Relaxed structures from a DFT study of these cases:
- MoCl5 adsorbed on a full inhibitor layer of butylphosphonic acid (bound by BuPO3H2 + OH* → PC4H10O3* + H2O; 4.7 per nm²) on amorphous Ta2O5 with 4.7 OH per nm²
- the reaction [C4H9O3P]H* + MoCl5 → [C4H9O3P]MoCl4* + HCl at a full inhibitor layer of butylphosphonic acid (bound by BuPO3H2 + OH* → PC4H10O3* + H2O; 4.7 per nm²) on amorphous Ta2O5 with 4.7 OH per nm²
- the reaction MoCl5 → MoCl4* + Cl* at a full inhibitor layer of butylphosphonic acid (bound by BuPO3H2 + OH* → PC4H10O3* + H2O; 4.7 per nm²) on amorphous Ta2O5 with 4.7 OH per nm²
- MoCl5 adsorbed on a full inhibitor layer of butylphosphonic acid (bound by BuPO3H2 + OH* → PC4H10O3* + H2O; 4.7 per nm²), less one molecule per cell, on amorphous Ta2O5 with 4.7 OH per nm²
- the reaction [C4H9O3P]H* + MoCl5 → [C4H9O3P]MoCl4* + HCl at a full inhibitor layer of butylphosphonic acid (bound by BuPO3H2 + OH* → PC4H10O3* + H2O; 4.7 per nm²), less one molecule per cell, on amorphous Ta2O5 with 4.7 OH per nm²
- the reaction O-H* + MoCl5 → O-MoCl4* + HCl at a full inhibitor layer of butylphosphonic acid (bound by BuPO3H2 + OH* → PC4H10O3* + H2O; 4.7 per nm²), less one molecule per cell, on amorphous Ta2O5 with 4.7 OH per nm²

They can include metastable forms and reference structures, such as a clean host or a free molecule. Learned potentials proposed many of the starting structures, and made any amorphous part.

A slab (C24Cl5H66MoO78P6Ta24, net moment 1 μB), relaxed in r2SCAN+rVV10 with the first 49 atoms held:
204
Lattice="11.1278 0 0 -0.443 11.4116 0 0 0 35" pbc="T T F"
H 3.724 9.519 6
H 2.882 7.387 6.176
O 2.842 9.295 6.318
O 2.924 6.495 6.567
H 0.595 9.244 6.573
H 1.854 0.684 7.546
O 0.745 9.534 7.479
H 6.773 5.905 7.679
O 9.882 7.999 7.74
O 7.698 6.181 7.752
O 4.599 10.291 7.785
O 2.536 0.328 8.125
O 4.84 5.154 8.054
Ta 2.679 9.712 8.248
Ta 3.183 6.081 8.387
O 7.596 0.341 8.471
O 9.711 10.951 8.577
H 5.228 4.593 8.747
O 1.61 5.16 8.701
O 10.525 2.332 8.774
O 10.202 5.142 8.752
Ta 9.133 6.652 8.841
O 3.209 7.957 8.753
Ta 5.841 0.005 9.033
O 1.934 2.64 8.963
Ta 10.502 9.309 9.037
O 4.866 1.625 9.154
Ta 9.224 1.087 9.33
Ta 0.371 3.85 9.551
O 7.918 2.576 9.663
O 1.227 9.525 9.707
Ta 3.028 1.444 9.814
O 8.508 8.423 9.819
O 3.427 10.754 9.916
O -0.254 7.551 10.129
O 3.652 5.793 10.381
O 8.093 5.995 10.474
O 5.946 4.169 10.618
O 5.814 10.594 10.649
Ta 7.89 4.029 10.814
O 9.86 3.814 10.904
O 9.649 0.663 11.041
O 5.704 8.032 10.97
O 10.435 9.963 11.014
O 1.763 1.004 11.234
O 3.557 2.826 11.165
O 1.224 3.877 11.188
Ta 7.494 7.897 11.373
O 2.809 8.551 11.393
Ta 0.794 8.446 11.533
Ta 4.302 4.599 11.568
Ta 4.348 9.539 11.611
Ta -0.265 11.367 12.27
O 1.311 6.8 12.411
O -0.072 1.98 12.532
O 10.039 7.965 12.53
O 8.037 3.666 12.621
O 7.596 9.346 12.611
Ta 1.987 2.604 12.683
O 3.744 11.007 12.693
O 0.876 9.874 12.819
O 7.713 6.703 12.939
Ta 10.06 3.503 13.004
O 2.877 4.609 12.972
O 5.399 5.314 12.975
O 10.493 5.35 13.194
O 4.855 8.719 13.299
O 9.507 11.114 13.538
O 1.62 0.784 13.707
O 3.57 2.189 13.651
O 0.866 3.678 13.884
Ta 1.41 5.673 13.913
Ta 9.673 6.993 14.05
Ta 3.441 0.337 14.308
Ta 6.648 5.716 14.308
Ta 8.195 10.013 14.334
O 2.907 6.847 14.578
O 9.376 3.062 14.682
O 0.198 7.072 14.828
Ta 4.063 8.206 14.929
O 8.531 5.56 14.982
O 8.658 8.359 15.025
O 3.14 9.826 14.978
O 5.13 0.906 15.161
O 5.83 7.092 15.241
O 6.612 10.523 15.185
O 6.586 4.136 15.376
O 1.341 5.08 15.92
O 7.624 1.862 15.995
O 9.162 10.805 16.002
O 2.754 0.646 16.241
Ta 8.313 3.72 16.165
Ta 6.416 0.526 16.434
O 10.171 4.273 16.777
H 6.506 7.539 16.771
O 4.232 8.169 16.939
P 0.365 4.967 17.083
O 7.761 5.284 17.421
O 4.343 11.051 17.425
P 8.821 10.619 17.472
P 3.346 0.161 17.568
O 6.971 7.655 17.644
O -0.02 6.362 17.672
H 0.724 7.038 17.7
H 8.37 8.538 17.66
O 7.348 10.969 17.735
H 0.197 0.233 17.892
H 1.074 2.947 17.854
O 1.908 8.052 17.936
O 9.098 9.148 17.932
H 1.88 9.55 17.95
O 6.135 1.692 18.113
P 3.366 7.715 18.129
O 8.307 2.957 18.174
O 1.961 10.531 18.229
C 1.141 3.94 18.309
O 3.487 6.163 18.306
H 3.847 2.329 18.403
H 2.196 4.207 18.365
P 7.207 6.276 18.399
C 10.407 0.146 18.48
H 4.438 5.921 18.529
H 10.004 1.156 18.603
C 3.289 1.47 18.779
H 2.242 1.765 18.847
P 7.134 2.431 19.005
O 5.903 5.816 19.031
H 9.324 6.97 19.185
H 6.125 4.435 19.425
H 4.141 9.557 19.392
H 10.518 4.031 19.582
C 4.061 8.486 19.59
H -0.3 9.957 19.613
C 0.481 3.976 19.688
C 8.4 6.644 19.671
H 5.081 8.105 19.689
O 6.366 3.514 19.81
C 10.264 10.87 19.818
H 8.317 0.595 19.959
H 4.858 0.79 20.074
H 8.616 5.674 20.139
H 0.704 6.074 20.146
H 1.234 0.733 20.222
C 3.797 1.036 20.15
H 0.685 3.027 20.194
H 7.591 8.571 20.229
H 9.337 10.546 20.306
C 7.693 1.393 20.354
H 3.289 0.116 20.461
C 0.986 5.108 20.577
H 2.082 5.084 20.582
H 6.788 0.908 20.738
C 7.912 7.643 20.717
H 2.227 8.577 20.718
C 0.374 0.342 20.764
H 4.001 3.055 20.846
C 3.248 8.202 20.851
H 3.155 7.121 20.997
H 10.901 1.208 21.054
H 9.315 2.608 21.108
C 3.58 2.111 21.207
H 7.029 7.232 21.222
H 2.505 2.279 21.335
H 9.816 8.474 21.264
C 8.387 2.158 21.481
H 1.066 10.184 21.718
H 7.757 2.991 21.805
C 8.981 7.963 21.754
H 10.503 4.939 22.026
C 0.468 4.988 22.003
H 3.931 9.911 21.963
C 0.414 11.014 22.002
C 3.869 8.825 22.097
Cl 5.051 5.311 22.246
H 9.388 7.03 22.154
H 4.904 8.474 22.197
H 9.208 0.357 22.315
C 4.206 1.744 22.544
H 5.297 1.725 22.473
H 0.846 4.079 22.48
H 7.984 9.734 22.508
H 0.778 5.836 22.619
H 10.708 10.597 22.572
H 1.421 0.259 22.669
C 8.691 1.253 22.669
H 3.879 0.755 22.876
C 8.425 8.809 22.888
H 7.744 0.903 23.1
H 10.503 2.234 23.332
H 3.928 2.456 23.323
H 2.053 8.845 23.285
H 7.64 8.268 23.424
C 3.086 8.497 23.36
H 3.052 7.417 23.53
H 9.194 9.077 23.616
C 9.534 1.932 23.737
Cl 7.887 5.348 23.721
H 9.044 2.833 24.114
H 3.53 8.959 24.244
Mo 5.686 5.052 24.36
H 9.717 1.268 24.584
Cl 3.483 4.806 25.009
Cl 6.218 3.095 25.287
Cl 5.793 6.96 25.52

A slab (C24Cl5H66MoO78P6Ta24, net moment 1 μB), relaxed in r2SCAN+rVV10 with the first 49 atoms held:
204
Lattice="11.1278 0 0 -0.443 11.4116 0 0 0 35" pbc="T T F"
H 3.724 9.519 6
H 2.882 7.387 6.176
O 2.842 9.295 6.318
O 2.924 6.495 6.567
H 0.595 9.244 6.573
H 1.854 0.684 7.546
O 0.745 9.534 7.479
H 6.773 5.905 7.679
O 9.882 7.999 7.74
O 7.698 6.181 7.752
O 4.599 10.291 7.785
O 2.536 0.328 8.125
O 4.84 5.154 8.054
Ta 2.679 9.712 8.248
Ta 3.183 6.081 8.387
O 7.596 0.341 8.471
O 9.711 10.951 8.577
H 5.228 4.593 8.747
O 1.61 5.16 8.701
O 10.525 2.332 8.774
O 10.202 5.142 8.752
Ta 9.133 6.652 8.841
O 3.209 7.957 8.753
Ta 5.841 0.005 9.033
O 1.934 2.64 8.963
Ta 10.502 9.309 9.037
O 4.866 1.625 9.154
Ta 9.224 1.087 9.33
Ta 0.371 3.85 9.551
O 7.918 2.576 9.663
O 1.227 9.525 9.707
Ta 3.028 1.444 9.814
O 8.508 8.423 9.819
O 3.427 10.754 9.916
O -0.254 7.551 10.129
O 3.652 5.793 10.381
O 8.093 5.995 10.474
O 5.946 4.169 10.618
O 5.814 10.594 10.649
Ta 7.89 4.029 10.814
O 9.86 3.814 10.904
O 9.649 0.663 11.041
O 5.704 8.032 10.97
O 10.435 9.963 11.014
O 1.763 1.004 11.234
O 3.557 2.826 11.165
O 1.224 3.877 11.188
Ta 7.494 7.897 11.373
O 2.809 8.551 11.393
Ta 0.795 8.446 11.533
Ta 4.301 4.597 11.567
Ta 4.347 9.543 11.612
Ta -0.264 11.366 12.271
O 1.308 6.799 12.407
O -0.069 1.979 12.531
O 10.035 7.965 12.529
O 8.037 3.667 12.62
O 7.597 9.348 12.608
Ta 1.988 2.603 12.685
O 3.743 11.01 12.694
O 0.875 9.872 12.82
O 7.709 6.702 12.94
Ta 10.063 3.503 12.999
O 2.876 4.609 12.971
O 5.399 5.303 12.978
O 10.493 5.35 13.194
O 4.861 8.726 13.298
O 9.508 11.116 13.539
O 1.621 0.784 13.71
O 3.569 2.19 13.655
O 0.866 3.678 13.886
Ta 1.41 5.673 13.91
Ta 9.671 6.992 14.049
Ta 3.441 0.337 14.314
Ta 6.647 5.71 14.309
Ta 8.196 10.013 14.332
O 2.906 6.852 14.566
O 9.378 3.055 14.674
O 0.197 7.072 14.825
Ta 4.06 8.209 14.924
O 8.53 5.559 14.984
O 8.65 8.356 15.02
O 3.134 9.827 14.971
O 5.128 0.904 15.167
O 5.82 7.085 15.241
O 6.616 10.527 15.182
O 6.59 4.142 15.393
O 1.362 5.092 15.921
O 7.625 1.863 15.98
O 9.171 10.789 16.004
Ta 8.327 3.716 16.162
O 2.758 0.636 16.252
Ta 6.424 0.53 16.434
O 10.189 4.281 16.744
H 6.47 7.492 16.741
O 4.213 8.185 16.93
P 0.371 4.982 17.073
O 7.8 5.261 17.449
O 4.359 11.07 17.445
P 8.819 10.584 17.47
P 3.361 0.178 17.585
O 6.93 7.614 17.62
H 8.322 8.503 17.624
O -0.028 6.376 17.654
H 0.713 7.054 17.695
O 7.354 10.964 17.73
H 1.089 2.968 17.849
H 0.213 0.151 17.904
O 9.058 9.099 17.906
O 1.903 8.073 17.964
H 1.9 9.569 17.992
O 6.167 1.713 18.115
P 3.361 7.711 18.124
O 8.372 2.917 18.152
H 3.813 2.382 18.329
C 1.125 3.957 18.316
O 3.466 6.157 18.263
O 1.99 10.551 18.27
H 2.172 4.241 18.416
P 7.172 6.246 18.39
C 10.428 0.06 18.5
H 4.414 5.895 18.49
H 10.046 1.073 18.66
C 3.297 1.521 18.759
H 2.241 1.784 18.84
P 7.201 2.411 19.001
O 5.863 5.749 18.979
H 9.249 6.979 19.26
H 6.158 4.386 19.436
H 10.449 3.985 19.512
H 3.953 9.535 19.488
H 5.151 8.258 19.565
C 4.077 8.454 19.588
H -0.331 9.797 19.566
C 0.407 3.969 19.666
C 8.305 6.654 19.704
O 6.489 3.505 19.842
C 10.294 10.736 19.811
H 8.282 0.488 19.911
H 4.918 0.984 20.056
C 3.851 1.189 20.142
H 0.554 6.073 20.102
H 1.353 0.486 20.183
H 0.625 3.026 20.182
H 8.498 5.695 20.202
H 7.569 8.624 20.206
C 7.755 1.342 20.329
H 9.368 10.453 20.325
H 3.39 0.272 20.524
C 0.83 5.123 20.569
H 1.922 5.128 20.649
C 0.492 0.134 20.748
H 3.944 3.269 20.681
C 7.755 7.666 20.707
H 6.836 0.945 20.773
H 2.349 7.99 20.797
C 3.442 7.94 20.878
H 9.525 2.4 20.971
H 3.691 6.882 21.012
H 11.085 1.024 21.088
C 3.61 2.327 21.13
H 6.788 7.312 21.083
H 2.532 2.429 21.302
C 8.577 2.06 21.399
H 9.632 8.328 21.521
H 1.095 9.862 21.608
H 8.049 2.961 21.726
H 10.249 4.957 21.9
C 8.701 7.876 21.882
C 0.529 10.735 21.943
C 0.213 5.02 21.956
H 3.663 9.786 21.959
C 3.89 8.724 22.106
H 4.98 8.655 22.202
H 9.26 0.213 22.27
H 5.414 2.142 22.31
H 8.974 6.9 22.295
C 4.33 2.119 22.454
H 0.562 4.123 22.476
H -0.309 10.374 22.547
C 8.84 1.166 22.605
H 0.464 5.885 22.574
H 7.722 9.686 22.573
H 1.178 11.325 22.595
H 4.069 1.157 22.904
Cl 6.585 5.129 22.972
C 8.077 8.733 22.974
H 7.881 0.921 23.079
H 10.778 1.931 23.197
H 4.079 2.905 23.171
H 2.134 8.326 23.312
C 3.221 8.221 23.377
H 7.215 8.225 23.416
H 3.443 7.164 23.54
C 9.778 1.803 23.619
H 8.785 8.951 23.777
H 9.426 2.795 23.912
H 3.557 8.773 24.258
H 9.871 1.197 24.521
Cl 9.148 5.634 24.834
Cl 6.507 2.771 25.187
Mo 7.069 4.921 25.224
Cl 5.559 6.512 25.659
Cl 7.555 4.807 27.476

A slab (C24Cl5H66MoO78P6Ta24, net moment 1 μB), relaxed in r2SCAN+rVV10 with the first 49 atoms held:
204
Lattice="11.1278 0 0 -0.443 11.4116 0 0 0 35" pbc="T T F"
H 3.724 9.519 6
H 2.882 7.387 6.176
O 2.842 9.295 6.318
O 2.924 6.495 6.567
H 0.595 9.244 6.573
H 1.854 0.684 7.546
O 0.745 9.534 7.479
H 6.773 5.905 7.679
O 9.882 7.999 7.74
O 7.698 6.181 7.752
O 4.599 10.291 7.785
O 2.536 0.328 8.125
O 4.84 5.154 8.054
Ta 2.679 9.712 8.248
Ta 3.183 6.081 8.387
O 7.596 0.341 8.471
O 9.711 10.951 8.577
H 5.228 4.593 8.747
O 1.61 5.16 8.701
O 10.525 2.332 8.774
O 10.202 5.142 8.752
Ta 9.133 6.652 8.841
O 3.209 7.957 8.753
Ta 5.841 0.005 9.033
O 1.934 2.64 8.963
Ta 10.502 9.309 9.037
O 4.866 1.625 9.154
Ta 9.224 1.087 9.33
Ta 0.371 3.85 9.551
O 7.918 2.576 9.663
O 1.227 9.525 9.707
Ta 3.028 1.444 9.814
O 8.508 8.423 9.819
O 3.427 10.754 9.916
O -0.254 7.551 10.129
O 3.652 5.793 10.381
O 8.093 5.995 10.474
O 5.946 4.169 10.618
O 5.814 10.594 10.649
Ta 7.89 4.029 10.814
O 9.86 3.814 10.904
O 9.649 0.663 11.041
O 5.704 8.032 10.97
O 10.435 9.963 11.014
O 1.763 1.004 11.234
O 3.557 2.826 11.165
O 1.224 3.877 11.188
Ta 7.494 7.897 11.373
O 2.809 8.551 11.393
Ta 0.794 8.446 11.533
Ta 4.302 4.599 11.568
Ta 4.348 9.539 11.611
Ta -0.265 11.367 12.27
O 1.31 6.8 12.411
O -0.072 1.98 12.532
O 10.038 7.965 12.53
O 8.037 3.665 12.621
O 7.595 9.346 12.61
Ta 1.986 2.604 12.683
O 3.745 11.007 12.693
O 0.876 9.874 12.819
O 7.713 6.703 12.939
Ta 10.06 3.503 13.004
O 2.876 4.609 12.972
O 5.399 5.315 12.975
O 10.492 5.35 13.195
O 4.855 8.719 13.299
O 9.507 11.114 13.537
O 1.621 0.784 13.707
O 3.57 2.189 13.651
O 0.866 3.679 13.884
Ta 1.41 5.673 13.913
Ta 9.672 6.993 14.05
Ta 3.441 0.338 14.308
Ta 6.648 5.716 14.308
Ta 8.195 10.014 14.334
O 2.906 6.847 14.579
O 9.377 3.062 14.683
O 0.198 7.073 14.828
Ta 4.063 8.206 14.929
O 8.53 5.561 14.985
O 8.656 8.36 15.025
O 3.14 9.826 14.978
O 5.13 0.906 15.162
O 5.829 7.092 15.242
O 6.611 10.523 15.184
O 6.585 4.135 15.375
O 1.339 5.08 15.921
O 7.624 1.862 15.997
O 9.162 10.805 16.001
O 2.753 0.646 16.24
Ta 8.311 3.72 16.165
Ta 6.416 0.525 16.434
O 10.168 4.277 16.778
H 6.504 7.538 16.771
O 4.234 8.172 16.939
P 0.362 4.971 17.084
O 7.752 5.282 17.422
O 4.342 11.052 17.426
P 8.821 10.618 17.471
P 3.345 0.164 17.567
O 6.969 7.655 17.644
O -0.023 6.367 17.669
H 0.722 7.043 17.696
H 8.371 8.536 17.657
O 7.348 10.967 17.735
H 0.196 0.233 17.89
H 1.068 2.951 17.86
O 1.907 8.056 17.927
O 9.098 9.146 17.93
H 1.879 9.555 17.948
O 6.137 1.692 18.115
P 3.365 7.718 18.126
O 8.309 2.957 18.174
O 1.961 10.534 18.23
C 1.136 3.945 18.313
O 3.484 6.166 18.303
H 3.846 2.333 18.395
H 2.191 4.211 18.37
P 7.204 6.276 18.4
C 10.406 0.144 18.479
H 4.435 5.925 18.529
H 10.003 1.154 18.604
C 3.288 1.476 18.774
H 2.241 1.77 18.842
P 7.137 2.431 19.006
O 5.9 5.82 19.036
H 9.323 6.967 19.184
H 6.124 4.434 19.424
H 4.131 9.56 19.396
H 10.511 4.039 19.583
C 4.05 8.488 19.591
H -0.3 9.953 19.609
C 0.474 3.984 19.691
C 8.398 6.644 19.671
H 5.071 8.108 19.697
O 6.367 3.515 19.81
C 10.266 10.868 19.816
H 8.315 0.593 19.96
H 4.861 0.809 20.073
C 3.799 1.047 20.147
H 8.612 5.676 20.143
H 0.693 6.083 20.146
H 1.241 0.727 20.211
H 0.678 3.036 20.199
H 7.6 8.578 20.22
H 9.341 10.546 20.307
C 7.697 1.396 20.356
H 3.297 0.125 20.459
C 0.978 5.118 20.578
H 2.074 5.097 20.579
H 6.793 0.918 20.748
C 7.913 7.65 20.713
H 2.206 8.569 20.703
C 0.383 0.339 20.758
H 3.974 3.071 20.834
C 3.229 8.201 20.845
H 10.912 1.206 21.05
H 3.139 7.119 20.989
H 9.331 2.605 21.094
C 3.573 2.122 21.202
H 7.026 7.247 21.215
H 2.496 2.273 21.339
H 9.823 8.466 21.266
C 8.405 2.162 21.476
H 1.07 10.177 21.708
H 7.782 2.998 21.803
C 8.979 7.967 21.754
H 10.499 4.947 22.031
C 0.463 5.001 22.005
H 3.88 9.914 21.969
C 0.427 11.012 21.994
C 3.832 8.826 22.098
Cl 5.046 5.329 22.202
H 9.373 7.033 22.164
H 4.871 8.49 22.204
H 9.209 0.351 22.304
C 4.217 1.771 22.534
H 5.308 1.777 22.456
H 0.845 4.094 22.484
H 7.994 9.754 22.484
H 0.77 5.853 22.618
H -0.405 10.604 22.573
H 1.444 0.255 22.654
C 8.712 1.257 22.663
H 3.917 0.773 22.868
C 8.423 8.828 22.877
H 7.767 0.924 23.11
H 10.551 2.207 23.296
H 3.928 2.473 23.318
H 2.007 8.817 23.273
H 7.629 8.3 23.41
C 3.044 8.481 23.354
H 3.023 7.401 23.519
H 9.189 9.095 23.608
C 9.582 1.925 23.716
Cl 7.885 5.359 23.746
H 9.115 2.836 24.097
H 3.475 8.944 24.243
Mo 5.661 5.083 24.313
H 9.766 1.26 24.562
Cl 3.472 4.813 25
Cl 6.197 3.143 25.293
Cl 5.772 6.971 25.51

A slab (C24H66O78P6Ta24), relaxed in r2SCAN+rVV10 with the first 49 atoms held:
198
Lattice="11.1278 0 0 -0.443 11.4116 0 0 0 32.5" pbc="T T F"
H 3.724 9.519 6
H 2.882 7.387 6.176
O 2.842 9.295 6.318
O 2.924 6.495 6.567
H 0.595 9.244 6.573
H 1.854 0.684 7.546
O 0.745 9.534 7.479
H 6.773 5.905 7.679
O 9.882 7.999 7.74
O 7.698 6.181 7.752
O 4.599 10.291 7.785
O 2.536 0.328 8.125
O 4.84 5.154 8.054
Ta 2.679 9.712 8.248
Ta 3.183 6.081 8.387
O 7.596 0.341 8.471
O 9.711 10.951 8.577
H 5.228 4.593 8.747
O 1.61 5.16 8.701
O 10.525 2.332 8.774
O 10.202 5.142 8.752
Ta 9.133 6.652 8.841
O 3.209 7.957 8.753
Ta 5.841 0.005 9.033
O 1.934 2.64 8.963
Ta 10.502 9.309 9.037
O 4.866 1.625 9.154
Ta 9.224 1.087 9.33
Ta 0.371 3.85 9.551
O 7.918 2.576 9.663
O 1.227 9.525 9.707
Ta 3.028 1.444 9.814
O 8.508 8.423 9.819
O 3.427 10.754 9.916
O -0.254 7.551 10.129
O 3.652 5.793 10.381
O 8.093 5.995 10.474
O 5.946 4.169 10.618
O 5.814 10.594 10.649
Ta 7.89 4.029 10.814
O 9.86 3.814 10.904
O 9.649 0.663 11.041
O 5.704 8.032 10.97
O 10.435 9.963 11.014
O 1.763 1.004 11.234
O 3.557 2.826 11.165
O 1.224 3.877 11.188
Ta 7.494 7.897 11.373
O 2.809 8.551 11.393
Ta 0.796 8.447 11.532
Ta 4.302 4.597 11.567
Ta 4.347 9.542 11.609
Ta -0.269 11.363 12.274
O 1.312 6.802 12.41
O -0.072 1.976 12.534
O 10.037 7.963 12.527
O 8.035 3.657 12.617
O 7.593 9.341 12.617
Ta 1.985 2.603 12.683
O 3.743 11.011 12.69
O 0.875 9.872 12.82
O 7.706 6.701 12.936
Ta 10.059 3.5 13.003
O 2.875 4.609 12.968
O 5.398 5.297 12.989
O 10.502 5.346 13.18
O 4.855 8.728 13.296
O 9.503 11.1 13.538
O 1.624 0.782 13.708
O 3.571 2.194 13.651
O 0.866 3.675 13.887
Ta 1.412 5.671 13.91
Ta 9.674 6.983 14.042
Ta 3.448 0.344 14.307
Ta 6.642 5.724 14.315
Ta 8.195 9.998 14.347
O 2.909 6.853 14.566
O 9.371 3.052 14.675
O 0.196 7.061 14.829
O 8.539 5.532 14.944
Ta 4.063 8.211 14.926
O 8.654 8.337 15.026
O 3.142 9.833 14.982
O 5.148 0.908 15.148
O 5.84 7.117 15.233
O 6.62 10.514 15.212
O 6.576 4.179 15.44
O 1.367 5.079 15.921
O 7.626 1.883 15.995
O 9.169 10.769 16
O 2.776 0.67 16.244
Ta 8.324 3.74 16.162
Ta 6.425 0.542 16.432
O 10.209 4.223 16.756
H 6.547 7.624 16.794
O 4.217 8.149 16.934
P 0.386 4.941 17.078
O 7.913 5.385 17.387
O 4.358 11.056 17.421
P 8.862 10.673 17.489
P 3.357 0.156 17.566
H 0.302 0.04 17.678
O -0.026 6.326 17.674
H 0.707 7.012 17.702
O 7.005 7.711 17.67
H 1.12 2.924 17.842
H 8.394 8.612 17.763
O 7.398 11.05 17.753
O 1.894 8.041 17.944
H 1.892 9.52 17.922
H 10.279 1.31 18.044
O 9.124 9.225 18.024
O 6.104 1.717 18.1
P 3.353 7.697 18.127
O 8.257 3.015 18.174
O 1.974 10.507 18.19
C 10.549 0.275 18.284
C 1.163 3.914 18.306
O 3.46 6.146 18.299
H 2.212 4.195 18.384
P 7.233 6.294 18.363
H 3.823 2.306 18.483
H 4.42 5.894 18.461
C 3.266 1.43 18.816
H 2.213 1.707 18.873
O 5.9 5.777 18.87
P 7.092 2.46 19.001
H 4.138 9.55 19.348
H 6.09 4.443 19.38
H 9.266 6.996 19.36
H 10.513 4.003 19.541
H 5.115 8.123 19.609
C 4.083 8.48 19.561
C 0.473 3.94 19.672
C 8.316 6.611 19.744
H 0.102 9.537 19.693
C 10.91 0.145 19.771
O 6.322 3.538 19.81
H 8.194 0.564 19.93
H 0.739 0.664 19.894
H 4.793 0.661 20.121
H 8.525 5.61 20.143
H 0.736 6.035 20.096
C 3.74 0.949 20.184
H 0.658 2.987 20.182
C 7.647 1.412 20.34
H 10.201 0.703 20.381
H 7.597 8.521 20.44
H 9.647 9.671 20.421
C 10.624 10.157 20.358
H 3.189 0.042 20.456
H 2.058 5.019 20.63
C 0.965 5.073 20.565
H 6.727 1.002 20.77
C 7.725 7.505 20.831
H 2.316 8.554 20.798
C 3.353 8.209 20.873
H 9.387 2.506 21.012
H 4.082 2.914 20.981
H 3.308 7.129 21.058
H 6.727 7.144 21.1
C 3.549 2.003 21.269
H 2.486 2.266 21.328
C 8.438 2.144 21.423
H 7.886 3.03 21.748
C 0.131 10.216 21.741
H 1.128 10.665 21.697
H 9.629 7.78 21.785
H 10.399 5.006 21.919
H 4.073 9.976 21.861
C 0.364 5.01 21.961
C 4.045 8.897 22.046
C 8.602 7.537 22.077
H 5.09 8.572 22.081
H 0.238 9.22 22.176
H 9.095 0.28 22.267
H 10.663 10.816 22.435
H 0.673 4.099 22.481
H 8.64 6.532 22.511
C 8.706 1.24 22.622
H 5.098 1.278 22.605
C 4.033 1.528 22.632
H 0.669 5.863 22.571
H 8.052 9.538 22.697
H 3.494 0.631 22.953
H 7.754 1.013 23.116
H 10.662 1.999 23.146
C 8.107 8.531 23.117
H 3.893 2.293 23.397
C 3.374 8.616 23.382
H 2.343 8.976 23.388
H 7.107 8.267 23.469
C 9.684 1.85 23.613
H 3.351 7.544 23.591
H 9.336 2.825 23.963
H 8.768 8.567 23.985
H 3.901 9.104 24.205
H 9.825 1.211 24.486
